Relaxed structures: P63/mcm Zr5Si3(10-10) on F-43m HfPdSn(110)

2 cells of Zr5Si3(10-10) on 3 of HfPdSn(110), with [1-210] along [1-1-2]; the film is strained by −1.7% and −3.4% in the plane and +1.6% along its normal. The learned potential PET-MAD placed the film on the substrate, for up to three pairs of terminations. DFT then relaxed up to 6 Å on each side of the interface, with the rest of the substrate held and the rest of the film rigid, and the same atoms of each slab alone.

The interface (30 Hf, 30 Pd, 24 Si, 30 Sn and 40 Zr atoms), relaxed in r2SCAN+rVV10:
154
Lattice="4.4555 6.301 0 -8.911 6.301 0 0 0 48" pbc="T T F"
Sn -6.681 6.199 6.676
Sn -2.226 6.199 6.676
Sn 2.23 6.199 6.676
Pd 0.001 1.553 6.956
Hf -2.224 3.116 6.988
Pd -4.455 7.854 6.956
Pd 0.001 7.854 6.956
Hf -6.679 9.418 6.988
Hf -2.224 9.418 6.988
Hf 0.002 0.003 9.057
Sn -4.455 3.163 9.108
Sn 0 3.163 9.108
Pd -6.684 4.73 9.132
Pd -2.228 4.73 9.132
Pd 2.227 4.73 9.132
Hf -4.453 6.304 9.057
Hf 0.002 6.304 9.057
Sn -4.455 9.464 9.108
Pd 0 1.575 11.334
Hf -2.228 3.151 11.334
Hf 2.228 3.151 11.334
Sn -6.683 6.301 11.334
Sn -2.228 6.301 11.334
Sn 2.228 6.301 11.334
Pd -4.455 7.876 11.334
Pd 0 7.876 11.334
Hf -2.228 9.452 11.334
Hf 0 0 13.562
Sn -4.456 3.151 13.562
Sn 0 3.151 13.562
Pd -6.683 4.726 13.562
Pd -2.228 4.726 13.562
Pd 2.228 4.726 13.562
Hf -4.455 6.301 13.562
Hf 0 6.301 13.562
Sn -4.455 9.452 13.562
Pd 0 1.575 15.79
Hf -2.228 3.151 15.79
Hf 2.228 3.151 15.79
Sn -6.683 6.301 15.79
Sn -2.228 6.301 15.79
Sn 2.228 6.301 15.79
Pd -4.455 7.876 15.79
Pd 0 7.876 15.79
Hf -2.228 9.452 15.79
Hf 0 0 18.018
Sn -4.456 3.151 18.018
Sn 0 3.151 18.018
Pd -6.683 4.726 18.018
Pd -2.228 4.726 18.018
Pd 2.228 4.726 18.018
Hf -4.455 6.301 18.018
Hf 0 6.301 18.018
Sn -4.455 9.452 18.018
Pd 0 1.575 20.245
Hf -2.228 3.151 20.245
Hf 2.228 3.151 20.245
Sn -6.683 6.301 20.245
Sn -2.228 6.301 20.245
Sn 2.228 6.301 20.245
Pd -4.455 7.876 20.245
Pd 0 7.876 20.245
Hf -2.228 9.452 20.245
Sn 0.002 3.147 22.461
Sn -4.454 3.164 22.467
Pd -2.217 4.732 22.476
Pd 2.227 4.718 22.456
Hf -4.454 6.298 22.48
Hf 0.002 6.313 22.479
Sn -4.448 9.45 22.466
Pd -2.225 11.023 22.499
Hf -4.452 12.587 22.463
Pd 0.005 1.535 24.662
Hf -2.201 3.149 24.673
Sn -2.211 6.305 24.714
Sn 2.228 6.288 24.666
Pd -4.446 7.869 24.673
Pd 0.005 7.918 24.684
Hf -6.686 9.399 24.652
Hf -2.233 9.454 24.744
Sn -6.682 6.247 24.77
Pd 2.167 4.652 26.831
Pd -2.151 4.768 26.944
Hf -4.466 6.314 26.935
Hf 0.072 6.345 26.894
Sn -0.026 2.985 26.951
Sn -4.355 3.082 27.014
Hf 4.414 6.267 26.957
Sn -4.48 9.395 26.961
Pd -2.195 10.951 27.123
Si -6.824 6.635 28.825
Si 2.356 6.018 28.87
Si -2.039 9.028 28.912
Si -2.445 3.547 29.027
Zr -6.665 9.411 29.191
Zr -0.011 4.717 29.416
Zr -2.237 6.327 29.374
Zr -4.443 7.845 29.539
Zr -0.434 1.559 29.727
Zr 0.435 7.836 29.743
Zr -3.986 10.985 29.745
Zr -4.962 4.772 29.803
Si 0.703 3.199 31.608
Zr 2.262 5.576 31.625
Zr -6.708 6.959 31.63
Zr -2.174 8.778 31.642
Si -5.166 9.395 31.642
Zr -2.261 3.847 31.668
Si -0.642 6.211 31.66
Si -3.775 6.346 31.7
Zr -0.524 1.583 33.419
Zr 0.546 7.849 33.439
Zr -3.908 10.989 33.43
Zr -4.983 4.724 33.456
Zr 0.011 4.71 33.961
Zr -2.217 6.285 33.962
Zr -4.444 7.86 33.961
Zr -6.672 9.436 33.962
Si -2.469 3.567 34.373
Si 2.488 5.855 34.373
Si -6.924 6.718 34.373
Si -1.967 9.006 34.373
Si 0.262 2.705 35.923
Si -4.194 5.855 35.923
Si -0.241 6.716 35.923
Si -4.696 9.867 35.923
Zr 2.238 7.861 36.335
Zr 0.01 9.435 36.333
Zr -2.217 11.011 36.335
Zr -4.445 12.586 36.333
Zr -1.679 4.686 36.849
Zr -6.135 7.836 36.849
Zr 1.698 4.736 36.854
Zr -2.757 7.886 36.854
Zr 0.057 2.419 38.614
Zr -4.398 5.569 38.614
Zr -0.038 7.005 38.618
Zr -4.494 10.155 38.618
Si -2.842 3.042 38.68
Si -7.298 6.193 38.68
Si 2.863 6.379 38.684
Si -1.593 9.53 38.684
Zr -1.676 4.694 40.503
Zr 1.699 4.748 40.529
Zr -6.131 7.845 40.503
Zr -2.756 7.898 40.529
Zr -4.439 3.141 40.99
Zr -8.894 6.292 40.99
Zr 2.235 7.868 40.986
Zr -2.22 11.019 40.986
Si 0.249 2.696 41.343
Si -4.207 5.846 41.343
Si -0.233 6.742 41.352
Si -4.689 9.892 41.352

The strained slab of P63/mcm Zr5Si3(10-10) alone (24 Si and 40 Zr atoms), relaxed in r2SCAN+rVV10:
64
Lattice="4.4555 6.301 0 -8.911 6.301 0 0 0 25.6" pbc="T T F"
Si -2.444 3.58 6.586
Si 2.485 5.828 6.586
Si -6.9 6.731 6.586
Si -1.971 8.978 6.586
Zr 0.019 4.705 6.972
Zr -2.207 6.279 6.967
Zr -4.437 7.855 6.971
Zr -6.663 9.429 6.967
Zr -0.522 1.574 7.466
Zr -4.978 4.724 7.466
Zr 0.563 7.835 7.467
Zr -3.892 10.986 7.468
Si 0.641 3.217 9.271
Zr -2.237 3.874 9.317
Zr 2.277 5.535 9.316
Si -0.601 6.193 9.271
Si -3.814 6.367 9.271
Zr -6.693 7.025 9.317
Zr -2.179 8.686 9.316
Si -5.057 9.344 9.271
Zr -0.517 1.582 11.089
Zr -4.973 4.733 11.089
Zr 0.556 7.828 11.09
Zr -3.899 10.978 11.09
Zr 0.02 4.704 11.611
Zr -2.207 6.28 11.613
Zr -4.435 7.855 11.611
Zr -6.663 9.43 11.613
Si -2.46 3.562 12.024
Si 2.498 5.85 12.024
Si -6.915 6.712 12.024
Si -1.958 9 12.024
Si 0.271 2.699 13.573
Si -4.185 5.85 13.573
Si -0.232 6.711 13.573
Si -4.687 9.861 13.573
Zr 2.248 7.855 13.985
Zr 0.02 9.43 13.984
Zr -2.208 11.005 13.985
Zr -4.436 12.58 13.984
Zr -1.67 4.68 14.5
Zr 1.707 4.73 14.505
Zr -6.126 7.831 14.5
Zr -2.748 7.881 14.505
Zr 0.067 2.413 16.265
Si -2.833 3.037 16.331
Zr -4.389 5.564 16.265
Si -7.288 6.187 16.331
Si 2.872 6.374 16.335
Zr -0.029 6.999 16.269
Si -1.583 9.524 16.335
Zr -4.484 10.15 16.269
Zr -1.666 4.689 18.154
Zr 1.709 4.743 18.18
Zr -6.122 7.839 18.154
Zr -2.747 7.893 18.18
Zr -4.429 3.135 18.641
Zr -8.885 6.286 18.641
Zr 2.244 7.863 18.637
Zr -2.211 11.013 18.637
Si 0.258 2.691 18.994
Si -4.197 5.841 18.994
Si -0.224 6.736 19.003
Si -4.68 9.887 19.003

The interface (30 Hf, 30 Pd, 24 Si, 30 Sn and 40 Zr atoms), relaxed in r2SCAN+rVV10:
154
Lattice="4.4555 6.301 0 -8.911 6.301 0 0 0 48" pbc="T T F"
Sn -6.681 6.199 6.723
Sn -2.226 6.199 6.723
Sn 2.23 6.199 6.723
Pd 0.001 1.553 7.002
Hf -2.224 3.116 7.034
Pd -4.455 7.854 7.002
Pd 0.001 7.854 7.002
Hf -6.679 9.418 7.034
Hf -2.224 9.418 7.034
Hf 0.002 0.003 9.103
Hf -4.453 6.304 9.103
Hf 0.002 6.304 9.103
Sn -4.455 3.163 9.154
Sn 0 3.163 9.154
Pd -6.684 4.73 9.178
Pd -2.228 4.73 9.178
Pd 2.227 4.73 9.178
Sn -4.455 9.464 9.154
Pd 0 1.575 11.381
Hf -2.228 3.151 11.381
Hf 2.228 3.151 11.381
Sn -6.683 6.301 11.381
Sn -2.228 6.301 11.381
Sn 2.228 6.301 11.381
Pd -4.455 7.876 11.381
Pd 0 7.876 11.381
Hf -2.228 9.452 11.381
Hf 0 0 13.608
Sn -4.456 3.151 13.608
Sn 0 3.151 13.608
Pd -6.683 4.726 13.608
Pd -2.228 4.726 13.608
Pd 2.228 4.726 13.608
Hf -4.455 6.301 13.608
Hf 0 6.301 13.608
Sn -4.455 9.452 13.608
Pd 0 1.575 15.836
Hf -2.228 3.151 15.836
Hf 2.228 3.151 15.836
Sn -6.683 6.301 15.836
Sn -2.228 6.301 15.836
Sn 2.228 6.301 15.836
Pd -4.455 7.876 15.836
Pd 0 7.876 15.836
Hf -2.228 9.452 15.836
Hf 0 0 18.064
Sn -4.456 3.151 18.064
Sn 0 3.151 18.064
Pd -6.683 4.726 18.064
Pd -2.228 4.726 18.064
Pd 2.228 4.726 18.064
Hf -4.455 6.301 18.064
Hf 0 6.301 18.064
Sn -4.455 9.452 18.064
Pd 0 1.575 20.292
Hf -2.228 3.151 20.292
Hf 2.228 3.151 20.292
Sn -6.683 6.301 20.292
Sn -2.228 6.301 20.292
Sn 2.228 6.301 20.292
Pd -4.455 7.876 20.292
Pd 0 7.876 20.292
Hf -2.228 9.452 20.292
Sn -0.01 3.138 22.528
Sn -4.451 3.153 22.515
Pd -6.668 4.738 22.53
Pd -2.227 4.706 22.523
Pd 2.224 4.721 22.5
Hf -8.896 6.303 22.529
Hf -4.462 6.317 22.51
Hf -0.004 6.29 22.524
Sn -4.438 9.476 22.498
Hf 2.208 3.161 24.724
Sn -2.337 6.286 24.719
Sn 2.273 6.322 24.714
Pd -4.432 7.938 24.684
Pd -0.012 7.859 24.719
Pd 0.019 1.567 24.755
Hf -2.248 3.135 24.798
Sn -6.626 6.328 24.788
Hf -2.14 9.506 24.779
Hf -0.124 5.9 26.605
Sn -4.362 9.621 26.758
Pd 2.228 4.759 26.901
Pd -2.501 4.692 27.04
Sn 0 2.967 27.088
Pd -6.388 4.868 27.054
Hf -4.369 12.538 27.127
Hf -4.401 6.696 27.198
Sn -0.11 8.883 27.341
Zr -6.209 9.512 29.131
Zr 1.667 6.561 29.157
Zr -2.719 9.59 29.193
Zr -1.659 6.487 29.27
Zr -2.177 3.347 29.47
Zr -4.429 4.83 29.615
Zr -6.69 6.404 29.682
Zr -0.018 1.722 29.811
Si -4.728 11.588 29.939
Si -4.21 7.552 29.956
Si 0.233 4.5 30.108
Si -0.179 8.498 30.259
Si -2.46 5.28 31.621
Si 2.427 7.649 31.63
Si -6.924 8.439 31.643
Si -1.949 10.725 31.635
Zr 2.243 4.886 31.98
Zr -2.235 8.017 32.034
Zr -4.457 9.582 31.975
Zr 0.012 6.458 32.075
Zr -0.533 3.313 32.606
Zr -8.382 6.414 32.559
Zr -4.993 6.465 32.559
Zr -3.894 3.319 32.664
Si 0.634 4.975 34.354
Zr -2.25 5.623 34.355
Zr 2.257 7.27 34.355
Si -0.63 7.918 34.355
Si -3.821 8.126 34.354
Zr -6.705 8.774 34.355
Zr -2.198 10.421 34.355
Si -5.085 11.069 34.355
Zr -3.91 3.276 36.153
Zr -0.538 3.317 36.153
Zr -8.366 6.426 36.153
Zr -4.994 6.468 36.153
Zr 2.231 4.872 36.681
Zr 0.004 6.447 36.681
Zr -2.225 8.022 36.681
Zr -4.451 9.598 36.681
Si -2.471 5.309 37.081
Si 2.48 7.583 37.082
Si -6.927 8.459 37.081
Si -1.976 10.734 37.082
Si 0.255 4.44 38.64
Si -4.201 7.591 38.64
Si -0.249 8.451 38.64
Si -4.704 11.602 38.64
Zr 0.003 1.719 39.011
Zr -2.223 3.295 39.01
Zr -4.452 4.87 39.011
Zr -6.678 6.445 39.01
Zr -1.685 6.423 39.611
Zr 1.689 6.468 39.608
Zr -6.141 9.574 39.611
Zr -2.766 9.619 39.608
Si -1.59 1.834 41.318
Zr -0.017 4.057 41.269
Si -2.861 4.757 41.318
Si -6.046 4.985 41.318
Zr -4.472 7.207 41.269
Si -7.317 7.907 41.318
Zr 0.017 8.835 41.269
Zr -4.438 11.985 41.269

The strained slab of P63/mcm Zr5Si3(10-10) alone (24 Si and 40 Zr atoms), relaxed in r2SCAN+rVV10:
64
Lattice="4.4555 6.301 0 -8.911 6.301 0 0 0 25.6" pbc="T T F"
Zr -1.73 6.351 6.752
Zr 1.751 6.54 6.753
Zr -6.186 9.501 6.753
Zr -2.705 9.69 6.753
Zr 0.01 1.72 7.166
Zr -2.218 3.295 7.164
Zr -4.445 4.87 7.166
Zr -6.673 6.445 7.164
Si 0.274 4.46 7.59
Si -4.181 7.61 7.591
Si -0.254 8.431 7.59
Si -4.71 11.582 7.59
Si -2.472 5.295 9.157
Si 2.494 7.596 9.158
Si -6.928 8.445 9.157
Si -1.962 10.747 9.158
Zr 2.238 4.87 9.553
Zr 0.01 6.446 9.555
Zr -2.217 8.021 9.553
Zr -4.445 9.596 9.555
Zr -3.906 3.27 10.096
Zr -0.528 3.32 10.097
Zr -8.361 6.42 10.096
Zr -4.983 6.471 10.096
Si 0.642 4.974 11.874
Zr -2.242 5.622 11.874
Zr 2.265 7.269 11.875
Si -0.622 7.917 11.875
Si -3.813 8.125 11.874
Zr -6.697 8.773 11.874
Zr -2.19 10.42 11.875
Si -5.078 11.068 11.875
Zr -3.902 3.275 13.673
Zr -0.53 3.316 13.673
Zr -8.358 6.425 13.673
Zr -4.986 6.467 13.673
Zr 2.239 4.871 14.201
Zr 0.012 6.446 14.201
Zr -2.217 8.021 14.201
Zr -4.443 9.597 14.201
Si -2.463 5.308 14.601
Si 2.487 7.582 14.602
Si -6.919 8.458 14.601
Si -1.968 10.733 14.602
Si 0.263 4.439 16.16
Si -4.193 7.59 16.16
Si -0.241 8.45 16.16
Si -4.696 11.601 16.16
Zr 0.011 1.718 16.531
Zr -2.215 3.294 16.53
Zr -4.444 4.869 16.531
Zr -6.671 6.444 16.53
Zr -1.677 6.422 17.131
Zr 1.697 6.467 17.128
Zr -6.133 9.573 17.131
Zr -2.758 9.618 17.128
Si -1.583 1.833 18.838
Zr -0.009 4.056 18.789
Si -2.853 4.756 18.838
Si -6.038 4.984 18.838
Zr -4.464 7.206 18.789
Si -7.309 7.906 18.838
Zr 0.025 8.834 18.789
Zr -4.43 11.984 18.789

The interface (30 Hf, 30 Pd, 24 Si, 30 Sn and 40 Zr atoms), relaxed in r2SCAN+rVV10:
154
Lattice="4.4555 6.301 0 -8.911 6.301 0 0 0 48" pbc="T T F"
Sn -6.681 6.199 6.685
Sn -2.226 6.199 6.685
Sn 2.23 6.199 6.685
Pd 0.001 1.553 6.965
Hf -2.224 3.116 6.997
Pd -4.455 7.854 6.965
Pd 0.001 7.854 6.965
Hf -6.679 9.418 6.997
Hf -2.224 9.418 6.997
Hf 0.002 0.003 9.066
Sn -4.455 3.163 9.117
Sn 0 3.163 9.117
Pd -6.684 4.73 9.141
Pd -2.228 4.73 9.141
Pd 2.227 4.73 9.141
Hf -4.453 6.304 9.066
Hf 0.002 6.304 9.066
Sn -4.455 9.464 9.117
Pd 0 1.575 11.343
Hf -2.228 3.151 11.343
Hf 2.228 3.151 11.343
Sn -6.683 6.301 11.343
Sn -2.228 6.301 11.343
Sn 2.228 6.301 11.343
Pd -4.455 7.876 11.343
Pd 0 7.876 11.343
Hf -2.228 9.452 11.343
Hf 0 0 13.571
Sn -4.456 3.151 13.571
Sn 0 3.151 13.571
Pd -6.683 4.726 13.571
Pd -2.228 4.726 13.571
Pd 2.228 4.726 13.571
Hf -4.455 6.301 13.571
Hf 0 6.301 13.571
Sn -4.455 9.452 13.571
Pd 0 1.575 15.799
Hf -2.228 3.151 15.799
Hf 2.228 3.151 15.799
Sn -6.683 6.301 15.799
Sn -2.228 6.301 15.799
Sn 2.228 6.301 15.799
Pd -4.455 7.876 15.799
Pd 0 7.876 15.799
Hf -2.228 9.452 15.799
Hf 0 0 18.027
Sn -4.456 3.151 18.027
Sn 0 3.151 18.027
Pd -6.683 4.726 18.027
Pd -2.228 4.726 18.027
Pd 2.228 4.726 18.027
Hf -4.455 6.301 18.027
Hf 0 6.301 18.027
Sn -4.455 9.452 18.027
Pd 0 1.575 20.254
Hf -2.228 3.151 20.254
Hf 2.228 3.151 20.254
Sn -6.683 6.301 20.254
Sn -2.228 6.301 20.254
Sn 2.228 6.301 20.254
Pd -4.455 7.876 20.254
Pd 0 7.876 20.254
Hf -2.228 9.452 20.254
Pd -2.23 11.024 22.446
Sn 0.009 3.146 22.493
Sn -4.45 3.154 22.463
Pd -2.221 4.715 22.463
Pd 2.222 4.729 22.519
Hf -4.453 6.309 22.469
Hf 0.009 6.297 22.497
Hf 4.44 6.308 22.497
Sn -4.472 9.466 22.474
Sn -2.26 6.338 24.639
Sn -6.672 6.358 24.612
Pd -0.001 1.566 24.726
Hf -2.236 3.077 24.67
Pd -4.454 7.911 24.683
Pd 0.003 7.868 24.703
Hf -2.198 9.453 24.651
Hf 2.195 3.154 24.788
Sn 2.257 6.252 24.816
Pd -2.297 4.709 26.686
Pd -6.634 4.768 26.705
Hf -0.09 6.289 26.904
Sn -4.395 9.452 26.89
Hf -4.519 6.329 26.997
Sn -4.429 3.138 27.062
Sn -0.138 3.064 27.121
Pd 2.245 4.731 27.09
Hf -8.732 6.351 27.102
Zr 2.257 7.349 29.119
Si -0.712 7.768 29.096
Si -3.811 7.911 29.112
Zr -6.71 8.593 29.095
Si 0.783 4.955 29.153
Zr -2.275 5.44 29.231
Zr -2.24 10.359 29.23
Si -5.251 11.121 29.184
Zr -3.942 3.188 30.906
Zr -0.518 3.233 30.879
Zr -8.388 6.316 30.93
Zr -5.043 6.364 30.916
Zr -0.005 6.382 31.426
Zr -2.247 7.937 31.421
Zr -4.492 9.499 31.365
Zr 2.204 4.781 31.474
Si 2.476 7.514 31.847
Si -6.945 8.344 31.828
Si -2.491 5.212 31.899
Si -2.013 10.651 31.895
Si 0.212 4.354 33.403
Si -4.226 7.498 33.392
Si -0.276 8.371 33.403
Si -4.708 11.504 33.403
Zr -0.014 1.635 33.816
Zr -2.248 3.2 33.823
Zr -4.481 4.777 33.833
Zr -6.705 6.362 33.836
Zr -1.705 6.334 34.342
Zr 1.665 6.378 34.34
Zr -6.161 9.485 34.342
Zr -2.791 9.528 34.34
Si -1.618 1.734 36.139
Zr 0.005 4.029 36.141
Si -2.882 4.677 36.14
Si -6.073 4.885 36.139
Zr -4.45 7.179 36.141
Si -7.337 7.828 36.14
Zr -0.046 8.683 36.14
Zr -4.501 11.833 36.14
Zr -1.701 6.338 37.935
Zr 1.655 6.375 37.94
Zr -6.157 9.488 37.935
Zr -2.8 9.526 37.94
Zr -0.011 1.631 38.475
Zr -2.257 3.2 38.464
Zr -4.467 4.782 38.475
Zr -6.713 6.351 38.464
Si 0.243 4.344 38.875
Si -4.213 7.495 38.875
Si -0.268 8.374 38.879
Si -4.724 11.524 38.879
Si -2.507 5.207 40.431
Si 2.435 7.499 40.441
Si -6.963 8.357 40.431
Si -2.021 10.649 40.441
Zr 2.22 4.79 40.845
Zr -0.033 6.35 40.84
Zr -2.236 7.94 40.845
Zr -4.489 9.5 40.84
Zr -3.932 3.183 41.363
Zr -0.562 3.222 41.364
Zr -8.387 6.333 41.363
Zr -5.017 6.372 41.364

The strained slab of P63/mcm Zr5Si3(10-10) alone (24 Si and 40 Zr atoms), relaxed in r2SCAN+rVV10:
64
Lattice="4.4555 6.301 0 -8.911 6.301 0 0 0 25.6" pbc="T T F"
Si 0.629 4.899 6.672
Zr -2.256 5.547 6.731
Zr 2.207 7.135 6.73
Si -0.677 7.783 6.672
Si -3.826 8.05 6.672
Zr -6.711 8.698 6.731
Zr -2.248 10.286 6.73
Si -5.133 10.934 6.672
Zr -3.942 3.164 8.411
Zr -0.561 3.218 8.411
Zr -8.397 6.314 8.411
Zr -5.017 6.368 8.411
Zr 2.204 4.766 8.982
Zr -0.024 6.341 8.981
Zr -2.251 7.917 8.982
Zr -4.479 9.492 8.981
Si -2.508 5.191 9.377
Si 2.46 7.492 9.377
Si -6.963 8.341 9.377
Si -1.995 10.643 9.377
Si 0.224 4.329 10.933
Si -4.232 7.48 10.933
Si -0.271 8.354 10.932
Si -4.727 11.505 10.932
Zr -0.024 1.616 11.348
Zr -2.252 3.191 11.349
Zr -4.479 4.766 11.348
Zr -6.707 6.342 11.349
Zr -1.708 6.32 11.872
Zr 1.662 6.363 11.87
Zr -6.163 9.47 11.872
Zr -2.793 9.514 11.87
Si -1.62 1.72 13.669
Zr 0.003 4.014 13.671
Si -2.885 4.663 13.67
Si -6.076 4.87 13.669
Zr -4.453 7.165 13.671
Si -7.34 7.813 13.67
Zr -0.049 8.668 13.67
Zr -4.504 11.819 13.67
Zr -1.704 6.323 15.465
Zr 1.653 6.361 15.47
Zr -6.159 9.474 15.465
Zr -2.803 9.511 15.47
Zr -0.014 1.617 16.005
Zr -2.26 3.186 15.994
Zr -4.469 4.767 16.005
Zr -6.716 6.337 15.994
Si 0.24 4.33 16.405
Si -4.215 7.48 16.405
Si -0.271 8.36 16.41
Si -4.727 11.51 16.41
Si -2.51 5.192 17.961
Si 2.432 7.484 17.971
Si -6.966 8.342 17.961
Si -2.024 10.635 17.971
Zr 2.217 4.775 18.375
Zr -0.036 6.335 18.37
Zr -2.239 7.926 18.375
Zr -4.492 9.486 18.37
Zr -3.934 3.168 18.893
Zr -0.565 3.207 18.893
Zr -8.39 6.319 18.893
Zr -5.02 6.358 18.893
